Relaxed surfaces of Rb3O8Ti8N4 (P21/m)

Miller indices refer to the conventional cell with roughly a = 9.2 Å, b = 12.0 Å, c = 5.2 Å, beta = 100.8°. A slab's termination, or an adsorbate's site, needn't be the most stable one. Unless it was free, the lattice is the bulk crystal's, which may come from another functional.

A (100) slab (16 N, 32 O, 12 Rb and 32 Ti atoms), relaxed in r2SCAN:
92
Lattice="5.2217 0 0 0 11.9638 0 0 0 33.9752" pbc="T T F"
Rb 3.6 3.325 8.061
Rb 4.338 7.526 8.105
Rb 1.575 11.761 8.093
O 5.164 -0.001 10.225
O 2.538 1.489 10.193
O 5.163 2.987 10.239
O 2.538 4.47 10.24
O 5.126 5.951 10.202
O 2.569 7.46 10.208
O 5.132 8.969 10.207
O 2.538 10.472 10.222
Ti 0.79 4.511 11.218
Ti 3.353 8.991 11.228
Ti 3.434 0.038 11.261
Ti 0.77 1.496 11.258
Ti 3.381 5.94 11.251
Ti 0.819 7.474 11.286
Ti 0.776 10.402 11.262
Ti 3.413 2.942 11.352
N 1.675 0.002 12.475
N 4.293 1.471 12.49
N 1.673 2.98 12.498
N 4.295 4.492 12.486
N 1.664 5.953 12.466
N 4.273 7.468 12.463
N 1.663 8.968 12.456
N 4.274 10.449 12.464
Ti 2.525 7.491 13.629
Ti 2.535 10.407 13.649
Ti 5.151 0.02 13.668
Ti 2.59 1.474 13.699
Ti 5.157 2.952 13.669
Ti 2.543 4.52 13.688
Ti 5.176 5.954 13.681
Ti 5.174 8.973 13.654
O 3.417 5.982 14.742
O 0.761 7.471 14.741
O 0.772 10.443 14.742
O 3.41 11.931 14.746
O 0.837 1.464 14.782
O 3.438 2.981 14.798
O 0.823 4.497 14.781
O 3.377 8.964 14.765
Rb 1.808 2.988 16.949
Rb 4.506 1.075 16.978
Rb 4.491 4.886 16.979
Rb 2.201 7.078 16.996
Rb 4.884 8.975 17.027
Rb 2.186 10.889 16.997
O 3.282 0.033 19.23
O 0.699 1.52 19.233
O 3.316 3 19.21
O 0.71 4.493 19.234
O 3.275 5.982 19.234
O 0.647 7.467 19.195
O 3.254 8.983 19.178
O 0.633 10.5 19.193
Ti 4.157 1.557 20.326
Ti 1.518 2.991 20.321
Ti 4.167 4.473 20.346
Ti 1.516 6.01 20.294
Ti 4.149 7.444 20.287
Ti 1.536 9.012 20.306
Ti 4.102 10.49 20.276
Ti 1.542 11.943 20.307
N 2.419 1.515 21.511
N 5.029 2.995 21.52
N 2.419 4.496 21.513
N 5.029 6.011 21.509
N 2.397 7.472 21.489
N 5.019 8.984 21.478
N 2.399 10.492 21.486
N 5.017 11.962 21.5
Ti 3.28 9.021 22.623
Ti 0.695 1.562 22.713
Ti 3.34 2.973 22.747
Ti 0.651 4.49 22.689
Ti 3.311 6.023 22.724
Ti 0.701 10.468 22.717
Ti 3.259 11.926 22.714
Ti 0.68 7.453 22.757
O 4.154 7.494 23.735
O 1.53 8.977 23.736
O 1.529 0.001 23.751
O 4.155 1.492 23.754
O 1.56 2.995 23.768
O 4.123 4.503 23.768
O 1.566 6.013 23.773
O 4.154 10.474 23.782
Rb 5.117 0.203 25.882
Rb 2.354 4.438 25.87
Rb 3.093 8.638 25.915

A (021) slab (24 N, 48 O, 18 Rb and 48 Ti atoms), relaxed in r2SCAN with the first 56 atoms held:
138
Lattice="9.2129 0 0 2.126 15.7378 0 0 0 28.1096" pbc="T T F"
O 7.002 9.368 11.836
Ti 5.088 3.296 11.978
Rb 9.465 10.651 11.961
Ti 6.102 11.205 11.968
N 4.105 5.143 12.132
N 5.108 13.046 12.092
Ti 4.125 14.894 12.245
Ti 3.111 6.985 12.255
Rb 8.961 7.539 12.262
O 1.148 0.997 12.425
O 2.211 8.821 12.387
O 6.503 6.541 12.829
O 7.533 14.42 12.756
Ti 4.533 0.498 12.936
Rb 8.446 4.479 12.908
Ti 5.596 8.394 12.959
N 3.565 2.35 13.095
N 4.585 10.242 13.069
Ti 2.585 4.191 13.246
Ti 3.586 12.091 13.21
O 1.68 6.014 13.385
O 2.71 13.953 13.364
Rb 7.898 1.32 13.672
O 7.015 11.643 13.733
O 6.002 3.715 13.803
Ti 5.088 5.583 13.933
Ti 6.102 13.456 13.892
N 4.075 7.434 14.055
N 5.138 15.303 14.055
Ti 2.048 1.413 14.218
Ti 3.062 9.285 14.177
O 2.148 11.154 14.306
O 1.135 3.225 14.376
Rb 9.465 13.548 14.438
O 5.44 0.915 14.746
O 6.47 8.855 14.725
Ti 4.564 2.778 14.9
Ti 5.565 10.677 14.864
N 3.565 4.627 15.041
N 4.585 12.518 15.014
Ti 2.553 6.474 15.15
Rb 8.917 10.389 15.201
Ti 3.616 14.371 15.174
O 1.647 8.327 15.28
O 0.617 0.449 15.353
O 5.939 6.047 15.723
O 7.002 13.872 15.685
Rb 8.402 7.329 15.848
Ti 5.039 7.883 15.854
Ti 6.151 15.712 15.864
N 3.042 1.822 16.018
N 4.045 9.725 15.978
Ti 2.048 3.664 16.142
Rb 7.898 4.218 16.148
Ti 3.062 11.572 16.132
O 1.148 5.5 16.273
O 7.796 12.754 7.848
N 3.943 0.508 8.242
Rb 10.116 11.3 8.232
Ti 7.027 14.431 8.346
O 2.272 4.064 8.456
Ti 2.999 2.309 8.61
Rb 9.372 7.817 8.598
O 6.435 2.277 8.869
O 7.594 9.956 8.987
Rb 8.973 4.084 9.241
Ti 6.742 11.741 9.201
N 5.577 13.522 9.177
N 4.633 5.705 9.282
Ti 5.54 3.9 9.379
O 2.722 9.105 9.366
O 1.605 1.45 9.482
Ti 4.712 15.364 9.517
Ti 3.552 7.423 9.605
O 8.074 15 9.803
Ti 5.146 1.179 9.852
O 7.166 7.205 10.021
Ti 3.066 4.674 10.147
Ti 6.311 9.033 10.126
N 5.179 10.745 10.097
Rb 8.382 0.886 10.196
N 4.06 2.876 10.203
Ti 4.243 12.587 10.394
O 3.201 14.425 10.402
O 2.143 6.493 10.453
O 7.579 12.185 10.825
O 6.567 4.347 10.884
Ti 5.789 6.275 10.897
Ti 6.598 14.023 11.043
N 3.548 0.119 11.145
N 4.668 7.974 11.136
Ti 3.639 9.796 11.122
Rb 9.993 13.69 11.224
Ti 2.562 1.984 11.309
O 2.705 11.628 11.282
O 1.673 3.773 11.462
O 5.945 1.473 11.766
O 2.205 13.396 16.344
O 6.477 11.095 16.648
O 5.445 3.24 16.827
Ti 5.588 12.884 16.801
Rb 7.37 1.178 16.885
Ti 4.511 5.072 16.987
N 3.482 6.895 16.974
N 4.602 14.75 16.965
Ti 1.552 0.846 17.067
Ti 2.361 8.594 17.212
O 1.583 10.522 17.226
O 0.571 2.683 17.285
O 4.949 0.443 17.708
Ti 3.907 2.282 17.715
O 6.007 8.375 17.657
N 4.09 11.992 17.906
Rb 8.981 13.982 17.913
N 2.97 4.123 18.013
Ti 1.839 5.835 17.983
Ti 5.084 10.195 17.963
O 10.197 7.664 18.088
Ti 3.004 13.689 18.258
O 2.202 15.606 18.306
Ti 4.598 7.446 18.504
O 6.545 13.418 18.628
Ti 5.564 15.242 18.593
O 5.428 5.763 18.744
Ti 2.61 10.968 18.731
N 3.517 9.163 18.827
N 2.573 1.346 18.933
Ti 1.407 3.128 18.909
Rb 8.39 10.784 18.868
O 9.769 4.912 19.123
O 1.715 12.591 19.24
Rb 7.991 7.051 19.511
Ti 5.151 12.56 19.5
O 5.878 10.805 19.653
Ti 1.122 0.438 19.763
Rb 7.247 3.568 19.878
N 4.206 14.36 19.868
O 0.354 2.115 20.261

A (100) slab (16 N, 32 O, 12 Rb and 32 Ti atoms), relaxed in r2SCAN:
92
Lattice="5.2217 0 0 0 11.9638 0 0 0 33.9752" pbc="T T F"
Rb 0.932 1.082 8.057
Rb 0.932 4.9 8.057
Rb 1.814 8.973 8.097
O 5.151 0.011 10.24
O 2.548 1.498 10.231
O 5.172 2.991 10.206
O 2.548 4.483 10.231
O 5.151 5.97 10.24
O 2.513 7.454 10.198
O 5.186 8.973 10.199
O 2.513 10.492 10.198
Ti 3.387 2.991 11.216
Ti 3.4 6.022 11.223
Ti 0.753 7.455 11.239
Ti 0.753 10.491 11.239
Ti 3.4 11.924 11.223
Ti 0.805 1.546 11.347
Ti 0.805 4.436 11.347
Ti 3.429 8.973 11.289
N 4.282 1.504 12.49
N 1.703 2.991 12.499
N 4.282 4.478 12.49
N 1.675 5.997 12.477
N 4.273 7.459 12.456
N 1.661 8.973 12.457
N 4.273 10.487 12.456
N 1.675 11.948 12.477
Ti 5.131 8.973 13.621
Ti 2.551 1.529 13.674
Ti 5.201 2.991 13.706
Ti 2.551 4.453 13.674
Ti 5.156 6.041 13.679
Ti 2.565 7.467 13.657
Ti 2.565 10.479 13.657
Ti 5.156 11.904 13.679
O 3.412 6.006 14.746
O 0.782 7.486 14.75
O 0.782 10.46 14.75
O 3.412 11.94 14.746
O 0.822 1.48 14.771
O 3.46 2.991 14.818
O 0.822 4.502 14.771
O 3.361 8.973 14.753
Rb 4.494 1.091 16.955
Rb 1.808 2.991 16.978
Rb 4.494 4.891 16.955
Rb 2.198 7.073 17.021
Rb 4.884 8.973 16.997
Rb 2.198 10.872 17.021
O 3.281 0.024 19.229
O 0.688 1.504 19.226
O 3.331 2.991 19.223
O 0.688 4.478 19.226
O 3.281 5.958 19.229
O 0.649 7.462 19.204
O 3.232 8.973 19.157
O 0.649 10.484 19.204
Ti 1.536 0.059 20.296
Ti 4.127 1.485 20.319
Ti 4.127 4.497 20.319
Ti 1.536 5.922 20.296
Ti 4.141 7.511 20.301
Ti 1.491 8.973 20.27
Ti 4.141 10.434 20.301
Ti 1.562 2.991 20.354
N 5.017 0.016 21.498
N 2.419 1.477 21.52
N 5.031 2.991 21.518
N 2.419 4.505 21.52
N 5.017 5.966 21.498
N 2.41 7.486 21.485
N 4.989 8.973 21.476
N 2.41 10.46 21.485
Ti 0.666 7.528 22.629
Ti 0.666 10.418 22.629
Ti 0.718 1.473 22.737
Ti 3.263 2.991 22.686
Ti 0.718 4.509 22.737
Ti 3.292 0.04 22.752
Ti 3.292 5.942 22.752
Ti 3.306 8.973 22.759
O 1.541 5.993 23.735
O 4.144 7.48 23.744
O 4.144 10.465 23.744
O 1.541 11.952 23.735
O 4.179 1.472 23.777
O 1.506 2.991 23.776
O 4.179 4.51 23.777
O 1.521 8.973 23.77
Rb 4.879 2.991 25.878
Rb 0.539 7.064 25.918
Rb 0.539 10.882 25.918

A (10-1) slab (24 N, 48 O, 18 Rb and 48 Ti atoms), relaxed in r2SCAN with the first 58 atoms held:
138
Lattice="9.6207 0 0 0 11.9638 0 0 0 30.587" pbc="T T F"
Ti 5.179 1.487 12.444
Ti 5.179 4.495 12.444
Ti 5.238 7.492 12.446
Ti 5.238 10.453 12.446
N 6.626 0 12.846
N 6.587 2.991 12.84
N 6.626 5.982 12.846
N 6.666 8.973 12.852
Ti 8.015 1.51 13.245
Ti 8.015 4.471 13.245
Ti 8.074 7.468 13.248
Ti 8.074 10.477 13.248
O 9.358 0.029 13.693
O 9.35 2.991 13.656
O 9.358 5.953 13.693
O 9.441 8.973 13.707
Rb 2.201 7.067 13.933
Rb 2.201 10.879 13.933
Rb 2.367 2.991 14.28
O 4.756 1.475 14.434
O 4.756 4.507 14.434
O 4.817 7.497 14.469
O 4.817 10.449 14.469
Ti 6.08 2.991 14.894
Ti 6.112 6 14.888
Ti 6.157 8.973 14.901
Ti 6.112 11.946 14.888
N 7.507 1.494 15.29
N 7.507 4.488 15.29
N 7.562 7.476 15.297
N 7.562 10.47 15.297
Ti 8.957 0.018 15.699
Ti 8.912 2.991 15.686
Ti 8.957 5.964 15.699
Ti 8.989 8.973 15.693
O 0.632 1.515 16.118
O 0.632 4.467 16.118
O 0.692 7.457 16.153
O 0.692 10.489 16.153
Rb 3.081 8.973 16.307
Rb 3.248 1.085 16.654
Rb 3.248 4.897 16.654
O 5.628 2.991 16.88
O 5.711 6.011 16.894
O 5.719 8.973 16.931
O 5.711 11.935 16.894
Ti 6.995 1.487 17.339
Ti 6.995 4.495 17.339
Ti 7.054 7.492 17.342
Ti 7.054 10.453 17.342
N 8.443 0 17.741
N 8.403 2.991 17.735
N 8.443 5.982 17.741
N 8.482 8.973 17.747
Ti 0.21 1.51 18.141
Ti 0.21 4.471 18.141
Ti 0.269 7.468 18.143
Ti 0.269 10.477 18.143
Rb 3.497 3.823 6.8
O 6.207 3.024 7.357
N 5.068 5.903 8.082
N 5.061 9.004 8.127
Rb 0.289 7.306 8.444
Ti 6.306 1.55 8.52
Ti 6.338 4.551 8.503
Ti 6.165 7.468 8.517
O 7.456 0.074 8.648
Ti 6.317 10.334 8.594
Rb 0.587 11.831 8.686
O 7.632 5.931 8.787
O 7.654 8.954 8.777
O 3.067 4.401 9.495
O 3.042 1.485 9.556
O 2.957 7.451 9.731
O 2.983 10.485 9.659
Ti 4.199 5.92 9.887
Ti 4.137 8.927 9.898
Ti 4.097 11.96 10.051
Ti 4.156 2.977 10.161
N 5.653 1.491 10.418
N 5.682 4.476 10.411
N 5.715 7.473 10.402
N 5.704 10.465 10.42
Ti 7.177 5.946 10.848
Ti 7.139 0.043 10.869
Ti 7.138 2.972 10.907
Ti 7.214 8.982 10.861
O 8.422 1.502 11.187
O 8.403 4.438 11.233
O 8.512 7.443 11.232
O 8.472 10.511 11.21
Rb 1.237 5.247 11.308
Rb 1.157 9.089 11.274
Rb 1.348 1.42 11.689
O 3.802 2.996 12.031
O 3.926 5.988 11.973
O 3.922 8.973 12.011
O 3.863 11.959 12.014
O 1.522 0.006 18.614
O 1.527 2.991 18.576
O 1.586 5.977 18.573
O 1.646 8.977 18.556
Rb 4.1 7.402 18.898
Rb 4.291 3.107 19.313
Rb 4.211 11.229 19.279
O 6.557 1.462 19.355
O 6.597 4.529 19.377
O 6.648 7.484 19.4
O 6.666 10.42 19.354
Ti 7.855 3 19.726
Ti 7.93 6.025 19.719
Ti 7.931 8.954 19.68
Ti 7.892 11.928 19.739
N 9.354 1.491 20.185
N 9.366 4.483 20.167
N 9.416 7.473 20.169
N 9.387 10.457 20.176
Ti 1.293 8.958 20.427
Ti 1.352 5.978 20.536
Ti 1.311 2.945 20.689
Ti 1.249 11.902 20.7
O 2.492 1.469 20.856
O 2.465 4.503 20.928
O 2.406 7.467 21.031
O 2.381 10.383 21.092
O 7.415 2.973 21.81
O 7.437 11.913 21.8
Rb 4.861 5.849 21.901
O 7.613 6.056 21.939
Ti 8.752 4.352 21.993
Rb 5.16 1.325 22.143
Ti 8.904 1.487 22.07
Ti 8.763 7.531 22.067
Ti 8.731 10.533 22.084
N 0.388 3.022 22.46
N 0.381 11.884 22.505
O 8.862 9.006 23.23
Rb 1.951 9.805 23.788

A (10-1) slab (40 N, 80 O, 30 Rb and 80 Ti atoms), relaxed in r2SCAN with the first 58 atoms held:
230
Lattice="9.6207 0 0 0 11.9638 0 0 0 40.3784" pbc="T T F"
Ti 6.995 1.487 17.339
Ti 6.995 4.495 17.339
Ti 7.054 7.492 17.342
Ti 7.054 10.453 17.342
N 8.443 0 17.741
N 8.403 2.991 17.735
N 8.443 5.982 17.741
N 8.482 8.973 17.747
Ti 0.21 1.51 18.141
Ti 0.21 4.471 18.141
Ti 0.269 7.468 18.143
Ti 0.269 10.477 18.143
O 1.554 0.029 18.588
O 1.545 2.991 18.551
O 1.554 5.953 18.588
O 1.637 8.973 18.602
Rb 4.017 7.067 18.828
Rb 4.017 10.879 18.828
Rb 4.183 2.991 19.176
O 6.573 1.475 19.329
O 6.573 4.507 19.329
O 6.633 7.497 19.364
O 6.633 10.449 19.364
Ti 7.896 2.991 19.79
Ti 7.928 6 19.784
Ti 7.973 8.973 19.797
Ti 7.928 11.946 19.784
N 9.323 1.494 20.186
N 9.323 4.488 20.186
N 9.378 7.476 20.192
N 9.378 10.47 20.192
Ti 1.153 0.018 20.595
Ti 1.107 2.991 20.582
Ti 1.153 5.964 20.595
Ti 1.185 8.973 20.589
O 2.448 1.515 21.014
O 2.448 4.467 21.014
O 2.508 7.457 21.049
O 2.508 10.489 21.049
Rb 4.898 8.973 21.203
Rb 5.064 1.085 21.55
Rb 5.064 4.897 21.55
O 7.444 2.991 21.776
O 7.527 6.011 21.79
O 7.535 8.973 21.827
O 7.527 11.935 21.79
Ti 8.811 1.487 22.235
Ti 8.811 4.495 22.235
Ti 8.871 7.492 22.237
Ti 8.871 10.453 22.237
N 0.638 0 22.637
N 0.598 2.991 22.631
N 0.638 5.982 22.637
N 0.678 8.973 22.643
Ti 2.026 1.51 23.037
Ti 2.026 4.471 23.037
Ti 2.085 7.468 23.039
Ti 2.085 10.477 23.039
Rb 3.541 3.76 6.825
O 6.277 3.007 7.354
N 5.14 5.886 8.065
N 5.129 8.984 8.116
Rb 0.333 7.332 8.324
Ti 6.37 1.537 8.521
Ti 6.405 4.536 8.499
Ti 6.232 7.454 8.524
Ti 6.388 10.313 8.601
O 7.52 0.061 8.668
Rb 0.668 11.883 8.659
O 7.701 5.92 8.808
O 7.715 8.933 8.769
O 3.071 1.48 9.519
O 3.089 4.39 9.471
O 3.037 10.479 9.604
O 2.996 7.452 9.667
Ti 4.141 8.918 9.846
Ti 4.252 5.857 9.863
Ti 4.131 0.031 10.023
Ti 4.264 2.984 10.175
N 5.688 1.461 10.414
N 5.726 4.481 10.406
N 5.758 7.466 10.387
N 5.752 10.441 10.403
Ti 7.168 0.082 10.863
Ti 7.146 2.966 10.933
Ti 7.212 5.87 10.854
Ti 7.256 8.964 10.878
Rb 1.215 5.376 11.138
O 8.55 7.428 11.246
Rb 1.159 9.128 11.188
O 8.488 10.508 11.221
O 8.452 1.492 11.253
O 8.463 4.402 11.295
Rb 1.376 1.561 11.646
O 3.943 5.982 11.944
O 3.859 2.995 12.029
O 3.928 8.955 11.961
O 3.883 11.954 11.975
Ti 5.201 1.436 12.417
Ti 5.203 4.537 12.415
Ti 5.262 7.509 12.416
Ti 5.268 10.393 12.404
N 6.597 2.982 12.876
N 6.659 5.981 12.863
N 6.68 8.951 12.862
N 6.628 11.947 12.857
Ti 8.099 7.497 13.226
Ti 8.072 10.438 13.233
Ti 8.037 1.469 13.309
Ti 8.078 4.494 13.308
O 9.359 0.031 13.688
O 9.339 2.971 13.682
O 9.381 5.938 13.691
O 9.457 8.977 13.69
Rb 2.175 7.121 13.765
Rb 2.177 10.943 13.816
Rb 2.337 3.191 14.215
O 4.761 1.472 14.447
O 4.783 4.522 14.439
O 4.825 7.484 14.443
O 4.818 10.435 14.455
Ti 6.076 2.978 14.913
Ti 6.117 5.976 14.886
Ti 6.144 8.975 14.866
Ti 6.096 11.96 14.893
N 7.496 1.48 15.306
N 7.51 4.488 15.305
N 7.572 7.479 15.29
N 7.564 10.466 15.295
Ti 8.963 0.024 15.704
Ti 8.892 2.982 15.687
Ti 8.979 5.956 15.725
Ti 9.014 8.973 15.714
O 0.622 1.515 16.122
O 0.632 4.462 16.13
O 0.706 7.457 16.136
O 0.696 10.487 16.14
Rb 3.07 8.982 16.25
Rb 3.22 1.104 16.61
Rb 3.24 4.947 16.641
O 5.623 2.996 16.883
O 5.716 6.018 16.892
O 5.729 8.969 16.917
O 5.704 11.929 16.89
O 3.364 0.036 23.486
O 3.351 2.987 23.462
O 3.377 5.947 23.488
O 3.457 8.978 23.495
Rb 5.841 10.929 23.737
Rb 5.861 7.086 23.769
Rb 6.011 3 24.128
O 8.375 1.475 24.242
O 8.385 4.506 24.238
O 8.449 10.444 24.249
O 8.459 7.497 24.256
Ti 0.067 2.991 24.664
Ti 0.117 6.006 24.674
Ti 0.189 8.964 24.691
Ti 0.102 11.938 24.654
N 1.509 1.497 25.089
N 1.517 4.484 25.083
N 1.584 7.462 25.072
N 1.571 10.47 25.073
Ti 2.937 2.994 25.513
Ti 2.984 5.978 25.485
Ti 3.005 8.96 25.465
Ti 2.964 11.958 25.493
O 4.255 1.502 25.936
O 4.262 4.453 25.923
O 4.32 7.454 25.932
O 4.297 10.504 25.939
Rb 6.744 9.173 26.163
Rb 6.905 1.139 26.613
Rb 6.904 4.961 26.562
O 9.244 2.995 26.688
O 9.342 6.013 26.69
O 9.362 8.953 26.696
O 9.32 11.92 26.688
Ti 1.009 4.456 27.145
Ti 1.043 7.451 27.07
Ti 1.003 10.476 27.07
Ti 0.981 1.515 27.152
N 2.422 -0.001 27.515
N 2.401 2.969 27.516
N 2.452 5.965 27.521
N 2.484 8.964 27.502
Ti 3.819 1.527 27.963
Ti 3.813 4.411 27.974
Ti 3.88 7.418 27.962
Ti 3.878 10.519 27.964
O 5.221 8.977 28.349
O 5.138 0 28.434
O 5.153 2.974 28.418
O 5.197 5.973 28.404
Rb 7.705 7.543 28.732
O 0.531 1.447 29.133
O 0.628 7.474 29.125
O 0.618 10.384 29.083
Rb 7.921 3.147 29.19
O 0.592 4.526 29.157
Rb 7.866 11.358 29.24
Ti 1.935 8.947 29.446
Ti 1.825 2.982 29.5
Ti 1.913 6.064 29.515
Ti 1.868 11.852 29.525
N 3.322 1.484 29.991
N 3.329 4.46 29.976
N 3.393 7.443 29.965
N 3.355 10.463 29.972
Ti 4.817 8.966 30.203
Ti 4.95 6.013 30.355
Ti 4.94 2.936 30.532
Ti 4.829 11.838 30.516
O 6.085 1.47 30.712
O 6.044 4.497 30.774
O 6.01 7.462 30.859
O 5.991 10.372 30.907
O 1.365 2.951 31.609
O 1.38 11.902 31.571
Rb 8.412 5.901 31.72
O 1.561 6.043 31.71
Ti 2.693 4.331 31.777
Ti 2.849 1.472 31.854
Ti 2.71 7.518 31.857
Ti 2.676 10.518 31.879
Rb 8.747 1.35 32.054
N 3.951 3.002 32.262
N 3.941 11.867 32.314
O 2.804 8.989 33.025
Rb 5.539 9.742 33.553

A (001) slab (16 N, 32 O, 12 Rb and 32 Ti atoms), relaxed in r2SCAN with the first 34 atoms held:
92
Lattice="9.2129 0 0 0 11.9638 0 0 0 26.1596" pbc="T T F"
Ti 5.039 1.51 11.6
Ti 5.039 4.471 11.6
Ti 5.088 7.468 11.633
Rb 8.446 8.973 11.572
Ti 5.088 10.477 11.633
Rb 8.402 1.085 11.955
Ti 2.523 2.991 11.969
Rb 8.402 4.897 11.955
Ti 2.553 6 11.98
Ti 2.585 8.973 12.016
Ti 2.553 11.946 11.98
O 5.939 0.029 12.693
O 5.952 2.991 12.657
O 5.939 5.953 12.693
O 6.002 8.973 12.749
N 3.522 1.494 13.062
N 3.522 4.488 13.062
N 3.565 7.476 13.097
N 3.565 10.47 13.097
O 1.085 2.991 13.411
O 1.148 6.011 13.467
O 1.135 8.973 13.503
O 1.148 11.935 13.467
Ti 4.502 2.991 14.144
Ti 4.533 0.018 14.179
Ti 4.533 5.964 14.179
Rb 7.898 7.067 14.205
Ti 4.564 8.973 14.191
Rb 7.898 10.879 14.205
Ti 1.999 1.487 14.526
Ti 1.999 4.495 14.526
Rb 7.854 2.991 14.588
Ti 2.048 7.492 14.56
Ti 2.048 10.453 14.56
Rb 0.004 7.355 7.382
N 4.668 4.515 8.201
N 4.708 10.46 8.23
O 6.355 1.507 8.315
Rb 8.788 3.336 8.346
O 6.317 7.485 8.266
Rb 8.954 11.019 8.431
O 2.146 0.019 8.505
O 2.144 2.975 8.496
O 2.05 6.036 8.527
O 1.999 8.969 8.563
Ti 5.463 3.016 9.111
Ti 5.517 5.965 9.125
Ti 5.527 8.992 9.145
Ti 5.518 11.959 9.149
Ti 2.964 4.529 9.241
Ti 3.025 10.461 9.283
Ti 2.795 1.495 9.437
Ti 2.773 7.509 9.503
O 6.483 4.45 10.07
O 6.539 10.501 10.128
N 4.016 0.002 10.513
N 3.997 2.987 10.499
N 4.016 6.003 10.501
N 4.03 8.968 10.526
O 1.711 4.496 10.923
O 1.601 1.486 10.956
O 1.59 7.495 11.026
O 1.693 10.468 10.964
O 5.497 4.469 15.134
O 5.394 1.496 15.196
O 5.376 7.468 15.237
O 5.486 10.478 15.204
N 3.057 2.996 15.634
N 3.071 11.962 15.647
N 3.071 5.961 15.658
N 3.09 8.977 15.661
O 0.548 1.463 16.032
O 0.604 7.514 16.09
Ti 4.314 4.455 16.656
Ti 4.292 10.469 16.723
Ti 4.062 1.503 16.877
Ti 4.123 7.435 16.918
Ti 1.569 0.005 17.01
Ti 1.56 2.972 17.015
Ti 1.57 5.999 17.035
Ti 1.624 8.948 17.049
O 5.088 2.995 17.597
O 5.037 5.928 17.632
Rb 7.346 0.945 17.729
O 4.943 8.989 17.663
O 4.941 11.945 17.654
Rb 7.512 8.628 17.813
O 0.732 10.457 17.845
N 2.379 1.504 17.929
O 0.77 4.478 17.894
N 2.419 7.449 17.959
Rb 7.083 4.609 18.778
